Relaxed structures from a DFT study of one Ne atom in amorphous AlN

They can include metastable forms, forms that only their symmetry keeps from distorting, and reference structures, such as a clean host or a free molecule. Many lattices were held, and may come from another functional. Learned potentials proposed many of the starting structures, and made any amorphous part.

A cell of the film with one added Ne (54 Al, 54 N and 1 Ne atoms), relaxed in r2SCAN+rVV10:
109
Lattice="10.6413 0.0324 0.0757 0.0326 10.4312 -0.0131 0.0766 -0.0125 10.5771" pbc="T T T"
N 0.162 7.48 0.093
Al 9.416 8.908 0.125
Al 8.025 2.445 0.324
Al 3.381 9.022 0.429
N 3.656 2.506 0.479
N 0.244 4.494 0.494
Al 9.667 6.028 0.578
N 5.088 9.302 0.932
N 0.77 1.288 0.951
Al 5.573 2.372 0.988
N 6.985 3.734 1.217
Al 6.325 7.901 1.283
N 2.969 5.216 1.38
N 5.866 6.137 1.49
Al 10.66 3.003 1.653
Al 0.694 8.065 1.805
N 9.009 2.126 1.915
N 9.819 9.279 1.903
Al 1.246 5.159 1.988
N 2.276 9.055 1.984
Al 3.02 3.329 2.094
Al 9.987 0.616 2.212
Al 1.816 0.39 2.386
N 8.804 6.368 2.357
Al 7.275 5.226 2.452
Al 4.366 5.63 2.526
Al 5.604 10.093 2.505
N 5.998 1.456 2.582
N 6.839 8.714 2.843
N 1.177 3.572 2.919
Al 8.578 8.29 2.864
N 0.839 6.585 3.028
N 2.947 1.584 3.092
Al 7.549 2.555 3.111
N 4.448 3.887 3.272
Ne 8.198 0.056 3.493
Al 4.6 2.017 3.578
Al 3.153 8.512 3.577
N 0.363 0.685 3.773
N 3.794 6.721 3.947
Al 9.851 6.507 3.976
N 4.51 9.616 3.952
N 7.251 4.275 4.081
Al 1.637 2.287 4.186
Al 1.993 6.518 4.515
Al 6.125 8.632 4.523
N 9.362 8.31 4.562
N 8.117 1.927 4.786
Al 5.547 4.003 4.774
Al 0.223 9.393 4.841
N 1.79 8.394 4.867
Al 9.791 1.409 5.266
N 5.085 2.018 5.358
N 6.509 7.074 5.392
Al 4.454 0.057 5.571
Al 8.534 4.186 5.59
Al 4.804 6.59 5.591
N 9.455 5.899 5.692
Al 6.801 1.259 5.763
N 6.276 9.947 5.785
Al 8.257 7.401 5.896
N 2.113 2.569 6.009
N 1.678 5.481 6.013
N 9.963 2.959 6.207
N 4.72 4.669 6.41
N 10.57 0.129 6.481
Al 0.806 3.876 6.515
Al 3.915 2.77 6.577
Al 2.358 8.514 6.615
N 3.046 10.278 6.783
Al 0.228 6.313 6.941
N 3.75 7.288 6.981
Al 1.524 1.096 7.077
Al 3.102 5.547 7.226
N 7.771 4.135 7.329
Al 6.955 9.705 7.443
N 7.341 1.165 7.557
Al 8.66 2.424 7.555
N 0.823 7.993 7.63
N 8.336 8.352 7.574
Al 10.014 9.291 7.739
Al 6.136 4.885 7.82
N 0.076 4.841 8.055
N 4.351 1.937 8.202
Al 3.911 0.107 8.41
Al 4.673 7.705 8.567
N 5.483 9.456 8.603
Al 6.191 2.031 8.747
Al 9.018 4.533 8.749
N 1.344 2.092 8.847
N 6.005 6.463 8.832
N 2.843 4.699 8.923
Al 7.641 7.311 9.079
N 5.82 3.822 9.334
Al 1.055 3.982 9.32
N 9.191 2.657 9.391
Al 4.049 3.342 9.418
Al 1.358 8.448 9.413
N 10.269 9.959 9.437
Al 10.508 1.307 9.729
N 2.71 10.124 9.742
N 3.187 7.591 9.825
N 8.369 5.758 9.928
Al 6.35 9.904 10.22
Al 2.347 1.387 10.327
Al 3.033 5.896 10.311
N 6.661 1.284 10.383
Al 6.569 5.13 10.487
N 7.656 8.527 10.517

A cell of the film with one added Ne (54 Al, 54 N and 1 Ne atoms), relaxed in r2SCAN+rVV10:
109
Lattice="10.48 -0.0149 0.0319 -0.0149 10.6329 0.0614 0.0319 0.0614 10.5229" pbc="T T T"
N 4.489 6.905 0.066
Al 6.416 7.057 0.071
Al 3.679 0.228 0.177
Ne 4.049 2.456 0.223
Al 0.716 0.805 0.301
Al 9.421 5.546 0.593
N 10.105 9.834 0.676
N 7.488 0.848 0.891
N 8.213 4.193 0.892
N 9.164 7.253 1.056
Al 8.248 9.599 1.241
Al 2.182 4.305 1.325
N 3.073 9.333 1.274
Al 9.635 3.237 1.534
Al 6.488 4.433 1.522
Al 1.186 6.619 1.627
N 0.368 4.906 1.698
N 6.471 6.266 1.846
Al 4.621 6.542 1.895
N 4.608 0.803 2.006
N 1.358 0.796 2.092
N 2.909 5.839 2.235
Al 6.482 1.495 2.279
Al 0.475 9.722 2.311
Al 8.006 7.097 2.498
Al 3.001 0.066 2.554
N 5.83 3.273 2.741
N 2.552 3.228 2.809
N 1.055 7.939 2.827
Al 4.197 2.407 2.923
N 7.588 8.954 2.932
Al 2.854 8.283 3.012
Al 5.809 9.048 3.347
Al 1.109 2.124 3.421
N 9.874 3.037 3.393
N 4.595 7.688 3.351
Al 10.296 4.933 3.61
N 7.37 1.09 3.904
Al 2.766 4.808 3.853
N 9.042 6.361 3.906
N 10.092 9.876 3.943
Al 10.213 7.91 4.179
N 2.683 9.8 4.171
Al 8.35 10.141 4.267
Al 8.477 2.483 4.511
Al 5.625 3.679 4.578
N 4.556 2.07 4.725
N 1.219 5.211 4.853
N 4.241 4.927 5.041
Al 4.83 6.722 5
N 5.608 9.713 5.048
Al 5.946 0.929 5.144
N 1.484 1.545 5.14
Al 1.057 10.159 5.155
N 7.326 3.906 5.261
Al 8.045 5.674 5.402
Al 3.833 9.446 5.528
N 6.559 6.812 5.816
Al 1.723 6.853 5.792
N 0.542 8.183 5.755
Al 3.177 1.714 5.877
N 3.474 7.645 5.936
Al 6.743 8.672 6.119
N 8.323 9.592 6.138
N 9.041 1.884 6.19
Al 0.307 1.676 6.59
Al 0.512 4.729 6.639
N 9.273 5.368 6.74
N 6.436 1.535 6.843
N 3.721 0.109 6.904
Al 7.732 3.037 6.911
Al 3.681 4.64 6.884
Al 9.976 9.005 7.031
Al 8.028 0.547 7.053
N 0.646 10.505 7.13
N 3.589 2.845 7.442
N 1.939 5.833 7.428
N 0.734 3.13 7.714
Al 6.152 6.66 7.708
Al 3.315 7.181 7.72
Al 4.898 1.529 7.832
N 6.156 8.567 7.875
N 4.557 5.811 7.999
Al 2.165 10.364 8.168
Al 9.062 6.284 8.307
Al 4.697 9.594 8.263
N 9.454 8.117 8.58
N 8.126 3.092 8.732
N 3.102 8.758 8.699
N 8.05 0.153 8.837
Al 2.259 2.797 8.815
Al 7.792 8.922 8.872
Al 9.93 3.495 9.03
N 7.327 6.186 9.06
Al 1.406 5.718 9.297
N 4.993 0.403 9.361
N 10.125 5.268 9.439
N 2.211 0.962 9.608
Al 7.272 4.383 9.7
Al 4.333 5.235 9.792
Al 8.474 1.601 9.932
N 2.55 4.364 9.984
Al 6.571 10.645 10.157
Al 10.245 8.218 10.33
N 5.662 4.257 10.44
N 1.42 7.248 10.391
Al 3.066 8.12 10.45
N 10.134 2.306 10.531
N 7.015 8.894 10.576

A cell of the film with one added Ne (54 Al, 54 N and 1 Ne atoms), relaxed in r2SCAN+rVV10:
109
Lattice="10.48 -0.0149 0.0319 -0.0149 10.6329 0.0614 0.0319 0.0614 10.5229" pbc="T T T"
N 4.512 6.886 0.07
Al 6.405 7.098 0.101
N 7.03 8.837 0.119
N 5.46 4.029 0.175
Al 3.648 0.274 0.32
Al 0.775 0.866 0.329
Al 9.502 5.539 0.597
N 10.18 9.85 0.71
N 7.54 0.823 0.941
N 8.237 4.232 0.887
N 9.22 7.236 1.068
N 3.065 9.328 1.171
Al 2.15 4.247 1.294
Al 8.331 9.628 1.276
Al 9.623 3.194 1.523
Al 4.602 2.988 1.58
N 4.621 1.11 1.712
Al 6.667 4.554 1.71
N 0.383 4.852 1.728
Al 1.299 6.643 1.686
N 6.467 6.347 1.887
Al 4.56 6.595 1.91
N 1.451 0.961 2.082
N 2.909 5.784 2.193
Al 6.464 1.442 2.324
Al 0.67 9.833 2.313
Al 8.074 7.081 2.483
N 2.995 3.201 2.558
N 6.036 3.268 2.753
N 1.126 8.039 2.857
Al 2.97 8.731 2.91
N 7.763 8.909 3.015
Al 3.204 1.273 3.085
N 9.703 2.963 3.381
N 4.562 7.743 3.35
Al 5.976 8.873 3.468
Al 0.469 1.558 3.567
Al 10.289 4.787 3.602
Al 2.816 4.673 3.762
N 7.306 0.997 3.94
N 9.026 6.225 3.884
N 10.213 10.388 3.918
Al 10.27 7.653 4.109
N 2.759 10.079 4.174
Al 8.446 10.177 4.319
Al 8.298 2.475 4.514
Al 5.461 3.508 4.499
N 4.456 1.879 4.628
N 1.214 5.156 4.791
N 4.199 4.876 5.039
Al 4.769 6.692 4.994
N 1.462 1.645 5.144
N 5.633 9.622 5.097
Al 5.884 0.843 5.163
Al 1.118 10.139 5.189
N 7.194 3.83 5.287
Al 7.959 5.577 5.405
Al 3.832 9.456 5.515
Al 1.722 6.829 5.708
N 0.5 8.191 5.65
N 6.511 6.771 5.844
Al 3.151 1.7 5.891
N 3.426 7.646 5.911
N 8.353 9.55 6.141
N 9.006 1.847 6.177
Al 6.767 8.622 6.176
Al 0.283 1.665 6.598
Al 0.463 4.701 6.615
N 9.203 5.321 6.746
N 3.715 0.084 6.931
N 6.401 1.462 6.851
Al 7.709 2.976 6.929
Al 3.58 4.64 6.875
Al 9.974 8.966 7.026
Al 7.999 0.502 7.06
N 0.663 10.47 7.121
N 3.562 2.827 7.428
N 1.87 5.827 7.377
Ne 5.915 3.977 7.633
N 0.696 3.118 7.72
Al 3.233 7.188 7.692
Al 4.85 1.451 7.844
Al 6.076 6.649 7.762
N 6.173 8.537 7.934
N 4.448 5.826 8.04
Al 2.175 10.367 8.199
Al 8.986 6.224 8.34
Al 4.687 9.565 8.307
N 9.434 8.067 8.59
N 3.071 8.731 8.674
Al 2.249 2.771 8.808
N 8.069 3.052 8.784
N 8.043 0.131 8.853
Al 7.805 8.929 8.924
Al 9.888 3.472 9.032
N 7.217 6.075 9.138
Al 1.389 5.69 9.274
N 4.969 0.375 9.397
N 10.113 5.242 9.428
N 2.224 1 9.607
Al 7.196 4.284 9.829
Al 4.278 5.229 9.843
Al 8.496 1.542 9.947
N 2.544 4.325 9.961
Al 6.537 10.643 10.232
N 1.433 7.194 10.398
Al 3.071 8.109 10.42
Al 10.292 8.217 10.354
N 10.121 2.301 10.519

A cell of the film with one added Ne (54 Al, 54 N and 1 Ne atoms), relaxed in r2SCAN+rVV10:
109
Lattice="10.48 -0.0149 0.0319 -0.0149 10.6329 0.0614 0.0319 0.0614 10.5229" pbc="T T T"
N 4.512 6.909 0.07
Al 6.415 7.111 0.08
N 7.101 8.823 0.09
N 5.457 4.069 0.199
Al 3.601 0.316 0.315
Al 0.751 0.877 0.312
Al 9.504 5.519 0.575
N 10.19 9.851 0.705
N 7.513 0.81 0.939
N 8.227 4.23 0.872
N 9.276 7.214 1.071
N 2.964 9.356 1.187
Al 2.138 4.257 1.298
Al 8.357 9.63 1.284
Al 9.615 3.195 1.524
Al 4.582 3.043 1.59
N 4.575 1.198 1.672
Al 6.675 4.574 1.713
N 0.371 4.833 1.723
Al 1.253 6.646 1.679
Ne 5.465 9.542 1.842
N 6.481 6.377 1.879
Al 4.555 6.575 1.913
N 1.438 1.006 2.063
N 2.887 5.801 2.183
Al 6.44 1.474 2.314
Al 0.733 9.838 2.288
Al 8.119 7.059 2.465
N 2.98 3.237 2.582
N 6.033 3.299 2.765
N 1.113 8.029 2.868
Al 2.955 8.684 2.931
Al 3.194 1.312 3.064
N 7.831 8.862 3.052
N 9.681 2.968 3.391
N 4.553 7.676 3.394
Al 0.46 1.568 3.562
Al 10.291 4.782 3.607
Al 6.062 8.674 3.589
Al 2.798 4.697 3.77
N 7.303 1.004 3.929
N 9.029 6.202 3.881
N 10.228 10.402 3.902
Al 10.244 7.669 4.108
N 2.759 10.065 4.166
Al 8.461 10.185 4.312
Al 8.28 2.488 4.534
Al 5.44 3.506 4.508
N 4.453 1.867 4.617
N 1.211 5.163 4.799
N 4.186 4.86 5.047
Al 4.746 6.66 5.017
Al 5.879 0.825 5.144
N 1.462 1.649 5.14
N 5.645 9.601 5.103
Al 1.12 10.145 5.177
N 7.146 3.851 5.324
Al 7.967 5.582 5.406
Al 3.836 9.442 5.509
N 0.499 8.196 5.644
Al 1.719 6.834 5.726
N 6.52 6.794 5.813
Al 3.154 1.683 5.887
N 3.431 7.638 5.935
N 8.36 9.567 6.148
N 8.983 1.886 6.198
Al 6.776 8.638 6.208
Al 0.273 1.674 6.589
Al 0.479 4.704 6.613
N 9.226 5.351 6.734
N 6.381 1.453 6.845
N 3.718 0.071 6.928
Al 7.606 2.979 6.946
Al 3.65 4.595 6.88
Al 9.987 8.975 7.018
Al 8.006 0.521 7.053
N 0.663 10.481 7.112
N 3.584 2.811 7.437
N 1.899 5.815 7.39
N 0.696 3.118 7.714
Al 6.117 6.616 7.741
Al 3.267 7.15 7.706
Al 4.852 1.447 7.858
N 4.519 5.764 8.029
N 6.181 8.518 7.95
Al 2.174 10.357 8.188
Al 9.009 6.232 8.331
Al 4.684 9.548 8.305
N 9.462 8.071 8.579
N 3.073 8.712 8.674
N 8.049 0.145 8.84
Al 2.246 2.775 8.803
N 8.011 3.069 8.776
Al 7.843 8.93 8.905
Al 9.859 3.473 9
N 7.243 6.084 9.133
Al 1.394 5.681 9.271
N 4.964 0.349 9.407
N 10.119 5.231 9.413
N 2.207 1.003 9.59
Al 7.159 4.304 9.814
Al 4.283 5.232 9.842
Al 8.465 1.56 9.953
N 2.552 4.322 9.963
Al 6.564 10.626 10.187
Al 10.305 8.22 10.345
N 1.433 7.184 10.39
Al 3.047 8.122 10.433
N 10.089 2.307 10.498

A cell of the film with one added Ne (54 Al, 54 N and 1 Ne atoms), relaxed in r2SCAN+rVV10:
109
Lattice="10.48 -0.0149 0.0319 -0.0149 10.6329 0.0614 0.0319 0.0614 10.5229" pbc="T T T"
Al 0.421 0.828 0.022
N 5.48 4.229 0.223
N 4.462 7.031 0.213
Al 6.479 7.154 0.188
N 6.97 8.947 0.191
Al 3.288 0.617 0.292
Al 6.039 10.553 0.483
N 10.173 9.741 0.643
Al 9.582 5.373 0.68
N 8.267 4.104 0.916
N 7.618 0.961 0.967
N 9.175 7.107 1.026
Al 1.764 3.246 1.097
N 2.653 9.612 1.271
Al 8.355 9.701 1.258
Al 9.455 2.695 1.404
N 3.337 2.069 1.56
Al 4.454 3.501 1.567
Al 1.642 6.251 1.613
N 0.686 1.784 1.656
N 0.57 4.732 1.743
Al 6.767 4.534 1.78
N 6.553 6.328 1.945
Al 4.712 6.533 1.992
Al 0.763 9.509 2.109
N 5.309 0.074 2.205
N 3.339 5.23 2.223
Al 6.623 1.472 2.472
Al 8.134 7.144 2.523
N 5.9 3.256 2.739
N 1.353 7.728 2.807
Al 3.012 8.719 2.949
N 7.778 8.962 2.969
Al 3.817 0.895 3.077
N 4.581 7.765 3.35
Al 5.903 9.211 3.284
N 9.589 2.984 3.441
Al 0.377 1.572 3.471
Al 10.212 4.704 3.463
Ne 2.339 3.284 3.69
N 10.37 10.354 3.669
N 9.037 6.157 3.865
Al 2.833 5.202 3.98
N 7.439 1.041 4.058
Al 0.098 7.224 4.131
N 2.845 10.096 4.17
Al 8.57 10.124 4.225
Al 5.439 3.553 4.528
N 4.481 1.875 4.606
Al 8.324 2.545 4.649
N 1.157 5.493 4.766
N 1.401 1.584 5.096
N 4.229 4.977 5.129
Al 4.877 6.832 5.051
N 5.648 9.639 5.098
Al 1.117 10.179 5.105
Al 5.944 0.833 5.19
N 7.112 3.894 5.334
Al 7.98 5.622 5.436
N 0.518 8.261 5.589
Al 3.889 9.507 5.598
Al 3.125 1.676 5.866
N 6.565 6.825 5.907
Al 1.78 7.026 5.938
N 3.507 7.716 6.034
N 8.405 9.597 6.055
Al 6.806 8.688 6.169
N 8.963 1.984 6.296
Al 0.253 1.703 6.568
Al 0.468 4.845 6.616
N 9.232 5.454 6.772
N 6.35 1.44 6.885
Al 7.46 2.982 6.949
N 3.727 0.133 6.99
Al 8.046 0.526 7.002
Al 3.686 4.679 6.961
Al 9.955 9.012 7.016
N 0.669 10.492 7.054
N 3.578 2.859 7.388
N 1.929 5.889 7.447
N 0.688 3.232 7.583
Al 6.134 6.711 7.809
Al 3.335 7.232 7.839
Al 4.837 1.515 7.925
N 6.162 8.62 7.95
N 4.53 5.832 8.137
Al 2.143 10.379 8.149
Al 8.983 6.3 8.399
Al 4.721 9.658 8.457
N 9.409 8.115 8.602
N 8.231 0.149 8.718
Al 2.17 2.81 8.683
N 7.789 3.207 8.711
Al 9.71 3.514 8.797
N 3.083 8.808 8.766
Al 7.75 9.088 8.994
N 7.233 6.193 9.206
Al 1.381 5.603 9.312
N 10.088 5.221 9.432
N 2.024 1.046 9.476
N 4.879 0.494 9.61
Al 8.193 1.591 9.739
Al 7.138 4.423 9.85
Al 4.223 5.317 9.932
N 2.503 4.207 9.973
N 9.864 2.256 10.101
Al 10.256 8.074 10.347
N 1.512 7.107 10.438
Al 2.989 8.258 10.524

A cell of the film with one added Ne (54 Al, 54 N and 1 Ne atoms), relaxed in r2SCAN+rVV10:
109
Lattice="10.48 -0.0149 0.0319 -0.0149 10.6329 0.0614 0.0319 0.0614 10.5229" pbc="T T T"
Al 6.424 7.125 0.067
N 7.008 8.905 0.114
N 5.431 4.02 0.169
Al 3.65 0.283 0.303
Al 0.746 0.849 0.292
Al 9.518 5.481 0.642
N 10.181 9.793 0.669
N 7.555 1.259 0.885
N 8.187 4.237 0.866
N 9.115 7.263 1.011
Al 8.48 9.122 1.239
N 3.166 9.311 1.151
Al 2.081 4.241 1.258
Al 8.96 2.659 1.435
Al 4.535 3.029 1.582
Al 1.401 6.676 1.645
N 4.589 1.147 1.704
Al 6.607 4.57 1.671
N 0.452 5.039 1.707
N 6.451 6.36 1.844
Al 4.588 6.656 1.849
N 1.451 0.904 2.039
N 2.997 5.791 2.068
Al 6.386 1.499 2.329
Al 0.609 9.799 2.312
Al 8.041 6.996 2.539
N 2.917 3.233 2.574
N 5.979 3.316 2.757
N 1.144 8.043 2.822
Al 2.972 8.753 2.889
N 7.727 8.846 2.993
Al 3.158 1.267 3.076
N 9.613 2.888 3.256
N 4.554 7.743 3.337
Al 10.23 4.7 3.409
Al 5.953 8.888 3.439
Al 0.433 1.52 3.503
Al 2.83 4.836 3.655
N 8.98 6.095 3.837
N 7.275 0.984 3.901
N 10.17 10.412 3.861
Al 0.032 7.233 4.115
N 2.773 10.065 4.178
Al 8.433 10.122 4.255
Al 8.273 2.455 4.515
Al 5.414 3.526 4.493
N 4.42 1.882 4.617
N 1.114 5.518 4.588
N 4.192 4.925 4.993
Al 4.798 6.712 4.967
Al 5.856 0.841 5.133
N 1.409 1.475 5.125
N 5.633 9.622 5.08
Al 1.07 10.11 5.136
N 7.139 3.835 5.3
Al 7.946 5.568 5.385
Ne 2.118 3.606 5.467
Al 3.841 9.44 5.52
N 0.512 8.195 5.612
N 6.525 6.777 5.81
Al 1.796 6.902 5.786
Al 3.142 1.565 5.885
N 3.497 7.647 5.949
N 8.346 9.555 6.109
N 8.968 1.873 6.176
Al 6.77 8.62 6.151
Al 0.246 1.636 6.59
Al 0.399 4.822 6.696
N 9.183 5.445 6.736
N 6.371 1.459 6.824
N 3.732 0.061 6.942
Al 7.594 2.967 6.912
Al 3.736 4.583 6.857
Al 7.979 0.499 7.005
Al 9.964 8.951 6.984
N 0.636 10.451 7.148
N 3.594 2.797 7.419
N 1.911 5.833 7.376
N 0.674 3.148 7.678
Al 6.132 6.617 7.723
Al 3.339 7.149 7.719
Al 4.863 1.464 7.867
N 6.18 8.518 7.913
N 4.549 5.736 8.018
Al 2.17 10.338 8.187
Al 4.723 9.574 8.326
Al 8.967 6.26 8.363
N 9.411 8.092 8.575
N 8.034 3.131 8.708
N 3.11 8.719 8.652
N 7.992 0.149 8.809
Al 2.247 2.77 8.773
Al 7.776 8.968 8.9
Al 9.885 3.508 9.025
N 7.227 6.096 9.141
Al 1.404 5.693 9.271
N 5.014 0.39 9.418
N 10.116 5.275 9.424
N 2.219 0.993 9.582
Al 8.48 1.581 9.746
Al 7.141 4.301 9.793
Al 4.281 5.209 9.833
N 2.539 4.314 9.933
Al 6.606 0.114 10.267
Al 10.34 8.181 10.272
N 10.065 2.269 10.447
N 1.466 7.217 10.355
Al 3.112 8.122 10.389
N 4.573 6.956 10.515

A cell of the film with one added Ne (54 Al, 54 N and 1 Ne atoms), relaxed in r2SCAN+rVV10:
109
Lattice="10.48 -0.0149 0.0319 -0.0149 10.6329 0.0614 0.0319 0.0614 10.5229" pbc="T T T"
N 4.551 6.897 0.056
Al 6.437 7.11 0.12
N 5.459 4.038 0.201
N 7.004 8.889 0.161
Al 0.673 0.754 0.293
Al 3.615 0.286 0.356
Al 9.56 5.462 0.71
N 10.167 9.746 0.744
N 7.496 1.245 0.908
Ne 1.228 2.879 0.933
N 8.211 4.227 0.894
N 9.108 7.241 1.057
N 3.166 9.301 1.202
Al 2.236 4.433 1.337
Al 8.47 9.089 1.284
Al 8.898 2.594 1.429
Al 4.575 3.033 1.605
N 4.573 1.148 1.746
Al 6.634 4.566 1.707
Al 1.408 6.745 1.726
N 0.51 5.113 1.797
N 6.462 6.352 1.906
Al 4.605 6.689 1.923
N 1.442 0.846 2.081
N 3.006 5.883 2.246
Al 6.367 1.48 2.378
Al 0.592 9.804 2.395
N 3 3.287 2.604
Al 8.056 6.976 2.595
N 6.017 3.304 2.787
N 1.134 8.069 2.93
Al 2.986 8.788 2.956
Al 3.158 1.324 3.125
N 7.769 8.836 3.058
N 9.604 2.868 3.234
N 4.586 7.793 3.395
Al 0.459 1.551 3.545
Al 10.26 4.662 3.455
Al 5.992 8.909 3.508
Al 2.806 4.758 3.794
N 7.284 0.97 3.936
N 9.01 6.073 3.887
N 10.2 10.449 3.972
Al 10.475 7.228 4.209
N 2.75 10.1 4.258
Al 8.455 10.134 4.317
Al 8.279 2.458 4.521
Al 5.425 3.537 4.519
N 4.452 1.895 4.641
N 1.141 5.33 4.752
Al 4.797 6.717 5.011
N 1.472 1.832 5.107
N 4.186 4.909 5.07
N 5.643 9.64 5.142
Al 5.865 0.854 5.179
Al 1.077 10.021 5.181
N 7.155 3.844 5.311
Al 7.977 5.559 5.439
Al 3.847 9.481 5.577
N 0.505 8.155 5.678
N 6.545 6.78 5.843
Al 1.804 6.872 5.839
Al 3.145 1.72 5.904
N 3.49 7.667 5.978
N 8.983 1.883 6.194
Al 6.775 8.625 6.2
N 8.356 9.555 6.159
Al 0.289 1.702 6.558
Al 0.476 4.746 6.63
N 9.24 5.405 6.772
N 6.382 1.48 6.859
Al 7.602 2.984 6.919
Al 3.679 4.614 6.904
N 3.736 0.115 6.973
Al 7.985 0.51 7.035
Al 9.97 8.965 7.034
N 0.683 10.486 7.079
N 1.939 5.828 7.422
N 3.595 2.836 7.461
N 0.7 3.146 7.728
Al 6.151 6.62 7.753
Al 3.358 7.168 7.754
Al 4.864 1.481 7.894
N 4.569 5.757 8.038
N 6.171 8.517 7.953
Al 2.189 10.376 8.191
Al 9.014 6.235 8.395
Al 4.724 9.595 8.36
N 9.43 8.093 8.618
N 8.003 3.152 8.713
N 3.109 8.738 8.685
N 7.95 0.124 8.828
Al 2.26 2.795 8.815
Al 7.77 8.947 8.941
Al 9.871 3.481 9.04
N 7.253 6.114 9.172
Al 1.42 5.697 9.307
N 4.992 0.403 9.461
N 10.138 5.246 9.491
N 2.186 0.995 9.618
Al 8.369 1.588 9.727
Al 7.16 4.326 9.822
Al 4.327 5.233 9.842
N 2.61 4.385 9.973
Al 6.569 0.082 10.32
Al 10.336 8.152 10.325
N 9.95 2.152 10.402
N 1.476 7.223 10.413
Al 3.122 8.129 10.426

A cell of the film (54 Al and 54 N atoms), relaxed in r2SCAN+rVV10:
108
Lattice="10.48 -0.0149 0.0319 -0.0149 10.6329 0.0614 0.0319 0.0614 10.5229" pbc="T T T"
Al 0.424 0.857 0.044
N 5.483 4.226 0.227
Al 6.441 7.139 0.201
N 6.939 8.928 0.178
Al 3.272 0.61 0.291
N 4.408 6.988 0.26
Al 6.001 10.529 0.495
Al 9.562 5.413 0.668
N 10.162 9.766 0.66
N 7.561 0.917 0.937
N 8.272 4.128 0.9
N 9.152 7.137 1.024
Al 1.848 3.309 1.173
Al 8.328 9.699 1.242
N 2.638 9.61 1.273
Al 9.554 2.806 1.413
N 3.37 2.053 1.568
Al 4.493 3.467 1.582
Al 1.61 6.254 1.649
N 0.746 1.839 1.651
N 0.528 4.74 1.747
Al 6.784 4.532 1.782
N 6.531 6.32 1.962
Al 4.673 6.465 2.034
Al 0.763 9.532 2.111
N 5.289 0.053 2.224
N 3.289 5.075 2.28
Al 6.63 1.45 2.461
Al 8.117 7.149 2.525
N 5.939 3.245 2.742
N 1.33 7.745 2.82
Al 3.01 8.723 2.949
N 7.787 8.97 2.97
Al 3.813 0.918 3.094
N 4.559 7.747 3.349
Al 5.898 9.194 3.286
N 9.576 2.99 3.412
Al 0.466 1.664 3.468
Al 10.2 4.699 3.487
N 10.41 10.427 3.692
N 9.019 6.155 3.863
N 7.447 1.035 4.049
Al 2.744 4.818 4.039
Al 0.075 7.205 4.124
N 2.823 10.11 4.188
Al 8.587 10.148 4.215
Al 5.463 3.543 4.529
N 4.523 1.877 4.603
Al 8.326 2.543 4.623
N 1.126 5.43 4.766
N 1.516 1.987 5.01
Al 4.824 6.798 5.035
N 4.203 4.922 5.148
N 5.646 9.636 5.092
Al 1.11 10.018 5.061
Al 5.967 0.824 5.191
N 7.125 3.892 5.33
Al 7.963 5.625 5.437
N 0.516 8.216 5.591
Al 3.893 9.518 5.605
Al 3.166 1.765 5.849
N 6.532 6.815 5.893
Al 1.801 6.968 5.891
N 3.494 7.72 6.029
N 8.413 9.594 6.042
Al 6.803 8.681 6.155
N 8.994 1.991 6.263
Al 0.31 1.787 6.475
Al 0.449 4.833 6.629
N 9.219 5.466 6.769
N 6.378 1.436 6.885
Al 7.488 2.984 6.941
N 0.728 10.546 6.908
N 3.744 0.15 6.982
Al 8.082 0.534 6.994
Al 3.687 4.672 6.99
Al 9.96 9.033 7.007
N 3.599 2.861 7.428
N 1.925 5.879 7.44
N 0.683 3.236 7.615
Al 6.123 6.715 7.803
Al 3.311 7.236 7.83
Al 4.86 1.513 7.93
N 6.161 8.624 7.939
N 4.518 5.847 8.15
Al 2.154 10.407 8.108
Al 8.981 6.311 8.396
Al 4.713 9.657 8.45
N 9.427 8.131 8.598
N 8.285 0.141 8.706
Al 2.169 2.809 8.706
N 7.795 3.198 8.71
Al 9.71 3.506 8.827
N 3.066 8.811 8.764
Al 7.743 9.091 8.989
N 7.223 6.199 9.205
Al 1.376 5.604 9.319
N 10.082 5.229 9.429
N 2.007 1.035 9.465
N 4.865 0.483 9.61
Al 8.19 1.574 9.757
Al 7.14 4.421 9.845
Al 4.211 5.297 9.936
N 2.505 4.216 9.986
N 9.845 2.261 10.137
Al 10.251 8.097 10.356
N 1.49 7.104 10.461
Al 2.965 8.25 10.528
